Relaxed surfaces of Ba3Co10O17 (R-3m)

Miller indices refer to the conventional cell with roughly a = 5.7 Å, c = 35.9 Å. A slab's termination, or an adsorbate's site, needn't be the most stable one. Unless it was free, the lattice is the bulk crystal's, which may come from another functional.

A (10-11) slab (6 Ba, 20 Co and 34 O atoms, net moment 12 μB), relaxed in RPBE with the first 27 atoms held:
60
Lattice="5.7595 0 0 -2.8798 12.2812 0 0 0 25.3138" pbc="T T F"
O 2.88 4.973 10.788
O -1.33 9.656 10.782
O 1.33 9.656 10.782
Co 0 3.163 10.894
Ba 0 0 11.327
O 2.88 0 11.327
Co -1.44 6.141 11.327
Co 1.44 6.141 11.327
Co 2.88 9.118 11.759
O 1.549 2.625 11.871
O 4.21 2.625 11.871
O 0 7.308 11.865
O 2.88 7.23 12.017
Co 2.88 3.9 12.472
Co 2.88 1.191 12.842
O 1.561 5.282 13.051
O 4.198 5.282 13.051
Ba 0 10.084 13.305
O 2.88 10.019 13.442
O 1.44 0.338 13.798
O 4.32 0.338 13.798
Co 0 6.478 13.798
Co 2.88 6.478 13.798
O 2.88 2.937 14.154
Ba 0 2.872 14.29
O -1.561 7.674 14.544
O 1.561 7.674 14.544
O 1.496 5.117 7.97
O 4.264 5.117 7.97
Ba 2.88 9.537 8.439
Co 0 0.706 8.472
Co 0 5.866 8.733
Co 2.88 6.037 8.69
O 0 9.523 8.654
O -1.446 11.977 8.721
O 1.446 11.977 8.721
Ba 2.88 2.814 9.129
O 0 2.352 9.201
O -1.36 7.022 9.57
O 1.36 7.022 9.57
Co 0 11.102 9.782
Co 0 8.45 10.169
O 0 5.036 10.68
Co 2.88 11.738 14.794
Co 2.88 9.024 15.173
O 2.88 5.755 15.647
O -1.474 10.237 15.732
O 1.474 10.237 15.732
Co 2.88 3.882 15.861
O 0 5.696 15.916
O 0 0.499 16.199
Ba 2.88 0.644 16.251
Co -1.441 6.887 16.421
Co 1.441 6.887 16.421
Co 0 9.481 16.506
O 1.486 3.202 16.84
O 4.273 3.202 16.84
O 2.88 8 16.816
Co 0 4.139 17.032
O 0 7.828 17.246

A (10-11) slab (6 Ba, 20 Co and 34 O atoms, net moment 11.9 μB), relaxed in RPBE with the first 30 atoms held:
60
Lattice="5.7595 0 0 -2.8798 12.2812 0 0 0 25.3138" pbc="T T F"
O 1.496 5.117 6.72
O 4.264 5.117 6.72
Co 0 0.706 7.222
Ba 2.88 9.537 7.189
Co 2.88 6.037 7.44
O 0 9.523 7.404
Co 0 5.866 7.483
O -1.446 11.977 7.471
O 1.446 11.977 7.471
Ba 2.88 2.814 7.879
O 0 2.352 7.951
O -1.36 7.022 8.32
O 1.36 7.022 8.32
Co 0 11.102 8.532
Co 0 8.45 8.919
O 0 5.036 9.43
O 2.88 4.973 9.538
O -1.33 9.656 9.532
O 1.33 9.656 9.532
Co 0 3.163 9.644
Ba 0 0 10.077
O 2.88 0 10.077
Co -1.44 6.141 10.077
Co 1.44 6.141 10.077
Co 2.88 9.118 10.509
O 1.549 2.625 10.621
O 4.21 2.625 10.621
O 0 7.308 10.615
O 2.88 7.23 10.767
Co 2.88 3.9 11.222
Co 2.879 1.22 11.486
O 1.553 5.307 11.836
O 4.209 5.293 11.814
Ba 0.008 10.144 12.008
O 2.897 10.047 12.197
O 1.481 0.321 12.49
O 4.283 0.322 12.495
Co 0.052 6.655 12.537
Co 2.901 6.479 12.588
Ba -0.003 2.674 12.936
O 2.869 2.947 12.914
O -1.515 7.669 13.247
O 1.589 7.683 13.279
Co 2.89 11.675 13.496
Co 2.911 9.036 13.905
O 2.917 5.775 14.449
O -1.452 10.273 14.445
O 1.526 10.27 14.444
Co 2.903 3.892 14.579
O 0.022 0.515 14.82
Ba 2.888 0.67 14.926
O 0.045 5.681 15.214
Co -1.356 6.948 15.213
Co 1.444 6.946 15.224
Co 0.034 9.621 15.266
O 4.306 3.13 15.489
O 1.604 3.122 15.634
O 2.925 8.057 15.555
Co 0.067 3.942 15.786
O 0.042 7.999 16.034

A (10-11) slab (6 Ba, 20 Co and 34 O atoms, net moment 12.2 μB), relaxed in RPBE with the first 30 atoms held:
60
Lattice="5.7595 0 0 -2.8798 12.2812 0 0 0 25.3138" pbc="T T F"
O 0 7.828 6.818
Co 0 4.139 7.032
O 1.486 3.202 7.223
O 4.273 3.202 7.223
O 2.88 8 7.248
Co -1.441 6.887 7.643
Co 1.441 6.887 7.643
Co 0 9.481 7.558
Ba 2.88 0.644 7.813
O 0 0.499 7.865
O 0 5.696 8.148
Co 2.88 3.882 8.203
O -1.474 10.237 8.332
O 1.474 10.237 8.332
O 2.88 5.755 8.417
Co 2.88 9.024 8.891
Co 2.88 11.738 9.27
O -1.561 7.674 9.52
O 1.561 7.674 9.52
Ba 0 2.872 9.773
O 2.88 2.937 9.91
O 1.44 0.338 10.266
O 4.32 0.338 10.266
Co 0 6.478 10.266
Co 2.88 6.478 10.266
O 2.88 10.019 10.622
Ba 0 10.084 10.759
O 1.561 5.282 11.012
O 4.198 5.282 11.012
Co 2.88 1.191 11.222
Co 2.88 3.897 11.575
O 2.88 7.179 12.074
O 1.558 2.625 12.216
O 4.202 2.625 12.216
Co 2.88 9.065 12.233
O 0 7.268 12.25
Ba 2.88 12.261 12.506
Co 1.446 6.105 12.783
Co 4.314 6.105 12.783
O 0 12.267 12.863
Co 0 3.175 13.152
O 2.88 4.893 13.233
O -1.384 9.636 13.235
O 1.384 9.636 13.235
O 0 5.021 13.429
Co 0 8.456 13.862
Co 0 11.107 14.318
O -1.365 6.999 14.534
O 1.365 6.999 14.534
O 0 2.332 14.829
Ba 2.88 2.775 14.914
Co 0 5.853 15.376
Co 2.88 6.042 15.424
O 0 9.529 15.367
O -1.457 11.923 15.372
O 1.457 11.923 15.372
Co 0 0.675 15.491
Ba 2.88 9.534 15.585
O 1.501 5.099 16.119
O 4.259 5.099 16.119

A (10-11) slab with H added as an adsorbate (12 Ba, 40 Co, 1 H and 68 O atoms, net moment 23.2 μB), relaxed in RPBE with the first 60 atoms held:
121
Lattice="11.519 0 0 -2.8798 12.2812 0 0 0 25.3138" pbc="T T F"
O 1.496 5.117 6.72
O 4.264 5.117 6.72
O 7.255 5.117 6.72
O 10.023 5.117 6.72
Co 0 0.706 7.222
Co 5.76 0.706 7.222
Ba 2.88 9.537 7.189
Ba 8.639 9.537 7.189
Co 2.88 6.037 7.44
Co 8.639 6.037 7.44
O 0 9.523 7.404
O 5.76 9.523 7.404
Co 0 5.866 7.483
Co 5.76 5.866 7.483
O -1.446 11.977 7.471
O 1.446 11.977 7.471
O 4.313 11.977 7.471
O 7.206 11.977 7.471
Ba 2.88 2.814 7.879
Ba 8.639 2.814 7.879
O 0 2.352 7.951
O 5.76 2.352 7.951
O -1.36 7.022 8.32
O 1.36 7.022 8.32
O 4.4 7.022 8.32
O 7.119 7.022 8.32
Co 0 11.102 8.532
Co 5.76 11.102 8.532
Co 0 8.45 8.919
Co 5.76 8.45 8.919
O 0 5.036 9.43
O 5.76 5.036 9.43
O 2.88 4.973 9.538
O 8.639 4.973 9.538
O -1.33 9.656 9.532
O 1.33 9.656 9.532
O 4.429 9.656 9.532
O 7.09 9.656 9.532
Co 0 3.163 9.644
Co 5.76 3.163 9.644
Ba 0 0 10.077
O 2.88 0 10.077
Ba 5.76 0 10.077
O 8.639 0 10.077
Co -1.44 6.141 10.077
Co 1.44 6.141 10.077
Co 4.32 6.141 10.077
Co 7.199 6.141 10.077
Co 2.88 9.118 10.509
Co 8.639 9.118 10.509
O 1.549 2.625 10.621
O 4.21 2.625 10.621
O 7.309 2.625 10.621
O 9.97 2.625 10.621
O 0 7.308 10.615
O 5.76 7.308 10.615
O 2.88 7.23 10.767
O 8.639 7.23 10.767
Co 2.88 3.9 11.222
Co 8.639 3.9 11.222
Co 2.887 1.2 11.534
Co 8.604 1.202 11.522
O 1.553 5.311 11.84
O 4.21 5.292 11.817
O 7.313 5.317 11.845
O 9.969 5.301 11.82
Ba 0.002 10.115 12.008
Ba 5.77 10.135 12.001
O 2.908 10.027 12.159
O 8.666 10.053 12.194
O 1.416 0.302 12.504
O 10.077 0.301 12.496
O 7.215 0.367 12.543
Co 0.054 6.651 12.545
Co 5.823 6.666 12.539
O 4.31 0.331 12.583
Co 2.904 6.487 12.588
Co 8.665 6.5 12.589
Ba -0.015 2.717 12.915
Ba 5.748 2.728 12.942
O 2.852 2.949 12.93
O 8.618 2.964 12.934
O -1.508 7.698 13.238
O 4.252 7.677 13.238
O 1.594 7.7 13.274
O 7.356 7.717 13.276
Co 8.628 11.682 13.427
Co 2.861 11.686 13.454
Co 2.93 9.052 13.888
Co 8.688 9.076 13.907
O 4.315 10.285 14.428
O 7.328 10.349 14.444
O 2.926 5.799 14.453
O 8.687 5.817 14.454
O -1.437 10.322 14.452
O 1.575 10.314 14.453
Co 2.915 3.915 14.592
Co 8.679 3.937 14.586
O 0.018 0.595 14.75
Ba 2.651 0.704 14.966
Ba 8.81 0.727 14.959
O 5.921 0.511 15.102
O 0.058 5.728 15.194
O 5.822 5.722 15.223
Co -1.346 6.992 15.205
Co 1.457 6.986 15.219
Co 4.419 6.983 15.206
Co 7.216 6.992 15.221
Co 5.82 9.676 15.243
Co 0.068 9.672 15.258
O 4.366 3.184 15.437
O 10.127 3.186 15.441
O 2.939 8.088 15.553
O 8.699 8.099 15.56
O 1.668 3.175 15.742
O 7.444 3.234 15.746
Co 0.123 3.994 15.778
Co 5.874 3.984 15.793
H 2.903 12.159 15.825
O 0.051 8.045 16.018
O 5.814 8.053 16.01

A (10-11) slab with H added as an adsorbate (12 Ba, 40 Co, 1 H and 68 O atoms, net moment 22.1 μB), relaxed in RPBE with the first 60 atoms held:
121
Lattice="11.519 0 0 -2.8798 12.2812 0 0 0 25.3138" pbc="T T F"
O 1.496 5.117 6.72
O 4.264 5.117 6.72
O 7.255 5.117 6.72
O 10.023 5.117 6.72
Co 0 0.706 7.222
Co 5.76 0.706 7.222
Ba 2.88 9.537 7.189
Ba 8.639 9.537 7.189
Co 2.88 6.037 7.44
Co 8.639 6.037 7.44
O 0 9.523 7.404
O 5.76 9.523 7.404
Co 0 5.866 7.483
Co 5.76 5.866 7.483
O -1.446 11.977 7.471
O 1.446 11.977 7.471
O 4.313 11.977 7.471
O 7.206 11.977 7.471
Ba 2.88 2.814 7.879
Ba 8.639 2.814 7.879
O 0 2.352 7.951
O 5.76 2.352 7.951
O -1.36 7.022 8.32
O 1.36 7.022 8.32
O 4.4 7.022 8.32
O 7.119 7.022 8.32
Co 0 11.102 8.532
Co 5.76 11.102 8.532
Co 0 8.45 8.919
Co 5.76 8.45 8.919
O 0 5.036 9.43
O 5.76 5.036 9.43
O 2.88 4.973 9.538
O 8.639 4.973 9.538
O -1.33 9.656 9.532
O 1.33 9.656 9.532
O 4.429 9.656 9.532
O 7.09 9.656 9.532
Co 0 3.163 9.644
Co 5.76 3.163 9.644
Ba 0 0 10.077
O 2.88 0 10.077
Ba 5.76 0 10.077
O 8.639 0 10.077
Co -1.44 6.141 10.077
Co 1.44 6.141 10.077
Co 4.32 6.141 10.077
Co 7.199 6.141 10.077
Co 2.88 9.118 10.509
Co 8.639 9.118 10.509
O 1.549 2.625 10.621
O 4.21 2.625 10.621
O 7.309 2.625 10.621
O 9.97 2.625 10.621
O 0 7.308 10.615
O 5.76 7.308 10.615
O 2.88 7.23 10.767
O 8.639 7.23 10.767
Co 2.88 3.9 11.222
Co 8.639 3.9 11.222
Co 2.844 1.199 11.508
Co 8.652 1.204 11.528
O 1.564 5.321 11.832
O 4.214 5.299 11.814
O 7.3 5.304 11.83
O 9.956 5.308 11.832
Ba 0.005 10.09 11.987
Ba 5.769 10.107 12.006
O 8.652 10.046 12.158
O 2.914 10.063 12.182
O 4.328 0.304 12.49
O 7.191 0.304 12.498
O 1.47 0.35 12.511
Co 5.798 6.649 12.545
O 10.074 0.342 12.589
Co 2.911 6.506 12.568
Co 8.624 6.5 12.574
Co 0.012 6.586 12.625
Ba 0 2.734 12.946
Ba 5.728 2.734 12.914
O 8.614 2.948 12.931
O 2.834 3 12.994
O -1.573 7.715 13.205
O 1.604 7.743 13.21
O 4.248 7.716 13.226
O 7.313 7.724 13.26
Co 2.888 11.67 13.399
Co 8.631 11.715 13.448
Co 2.931 9.077 13.898
Co 8.662 9.077 13.893
O 2.95 5.807 14.42
O 8.616 5.793 14.434
O -1.452 10.274 14.441
O 1.552 10.333 14.45
O 4.324 10.314 14.453
O 7.328 10.365 14.484
Co 8.665 3.903 14.587
O 5.806 0.581 14.737
Co 2.884 3.909 14.686
O 0.029 5.745 14.833
Ba 3.137 0.629 14.928
Ba 8.372 0.683 14.944
O 0.307 0.653 15.018
Co -1.432 6.929 15.115
Co 1.484 6.937 15.118
O 5.789 5.68 15.201
Co 4.4 6.957 15.195
Co 7.174 6.96 15.209
Co 0.05 9.586 15.192
Co 5.833 9.658 15.256
O 10.169 3.293 15.429
O 4.338 3.075 15.459
O 2.922 8.072 15.522
O 8.656 8.073 15.529
O 7.41 3.172 15.726
Co 0.139 4.129 15.735
H 0.037 0.19 15.828
Co 5.834 3.942 15.796
O 0.024 7.929 15.877
O 5.782 8.022 16.005
O 1.769 3.751 16.104

A (10-11) slab (12 Ba, 40 Co and 68 O atoms, net moment 23.8 μB), relaxed in RPBE with the first 60 atoms held:
120
Lattice="11.519 0 0 -2.8798 12.2812 0 0 0 25.3138" pbc="T T F"
O 1.496 5.117 6.72
O 4.264 5.117 6.72
O 7.255 5.117 6.72
O 10.023 5.117 6.72
Co 0 0.706 7.222
Co 5.76 0.706 7.222
Ba 2.88 9.537 7.189
Ba 8.639 9.537 7.189
Co 2.88 6.037 7.44
Co 8.639 6.037 7.44
O 0 9.523 7.404
O 5.76 9.523 7.404
Co 0 5.866 7.483
Co 5.76 5.866 7.483
O -1.446 11.977 7.471
O 1.446 11.977 7.471
O 4.313 11.977 7.471
O 7.206 11.977 7.471
Ba 2.88 2.814 7.879
Ba 8.639 2.814 7.879
O 0 2.352 7.951
O 5.76 2.352 7.951
O -1.36 7.022 8.32
O 1.36 7.022 8.32
O 4.4 7.022 8.32
O 7.119 7.022 8.32
Co 0 11.102 8.532
Co 5.76 11.102 8.532
Co 0 8.45 8.919
Co 5.76 8.45 8.919
O 0 5.036 9.43
O 5.76 5.036 9.43
O 2.88 4.973 9.538
O 8.639 4.973 9.538
O -1.33 9.656 9.532
O 1.33 9.656 9.532
O 4.429 9.656 9.532
O 7.09 9.656 9.532
Co 0 3.163 9.644
Co 5.76 3.163 9.644
Ba 0 0 10.077
O 2.88 0 10.077
Ba 5.76 0 10.077
O 8.639 0 10.077
Co -1.44 6.141 10.077
Co 1.44 6.141 10.077
Co 4.32 6.141 10.077
Co 7.199 6.141 10.077
Co 2.88 9.118 10.509
Co 8.639 9.118 10.509
O 1.549 2.625 10.621
O 4.21 2.625 10.621
O 7.309 2.625 10.621
O 9.97 2.625 10.621
O 0 7.308 10.615
O 5.76 7.308 10.615
O 2.88 7.23 10.767
O 8.639 7.23 10.767
Co 2.88 3.9 11.222
Co 8.639 3.9 11.222
Co 2.879 1.22 11.485
Co 8.639 1.218 11.486
O 1.551 5.297 11.818
O 4.208 5.299 11.82
O 7.306 5.301 11.831
O 9.97 5.305 11.833
Ba 0 10.144 12.009
Ba 5.758 10.137 12.01
O 2.878 10.043 12.198
O 8.638 10.048 12.198
O 1.481 0.32 12.496
O 4.28 0.32 12.489
O 7.239 0.315 12.497
O 10.042 0.322 12.488
Co -0.027 6.65 12.536
Co 5.78 6.639 12.541
Co 2.877 6.476 12.582
Co 8.635 6.479 12.595
Ba 0.001 2.673 12.939
Ba 5.758 2.666 12.941
O 2.882 2.947 12.912
O 8.64 2.946 12.911
O -1.562 7.679 13.276
O 1.543 7.667 13.256
O 4.209 7.67 13.254
O 7.314 7.682 13.27
Co 2.877 11.668 13.498
Co 8.636 11.675 13.495
Co 2.88 9.026 13.903
Co 8.636 9.043 13.907
O 2.877 5.77 14.439
O -1.49 10.277 14.448
O 1.491 10.263 14.44
O 4.267 10.259 14.446
O 7.241 10.279 14.446
O 8.633 5.774 14.451
Co 2.879 3.89 14.578
Co 8.633 3.891 14.579
O -0.005 0.518 14.818
O 5.754 0.506 14.822
Ba 2.872 0.666 14.928
Ba 8.639 0.667 14.927
O -0.009 5.685 15.218
O 5.757 5.674 15.202
Co -1.407 6.949 15.225
Co 1.392 6.948 15.214
Co 4.359 6.945 15.21
Co 7.153 6.944 15.22
Co -0.002 9.621 15.265
Co 5.759 9.612 15.266
O 1.514 3.128 15.544
O 7.274 3.117 15.545
O 4.219 3.116 15.573
O 9.979 3.122 15.569
O 2.877 8.048 15.552
O 8.63 8.06 15.557
Co -0.012 3.945 15.786
Co 5.748 3.937 15.787
O -0.005 8.001 16.037
O 5.753 7.993 16.041
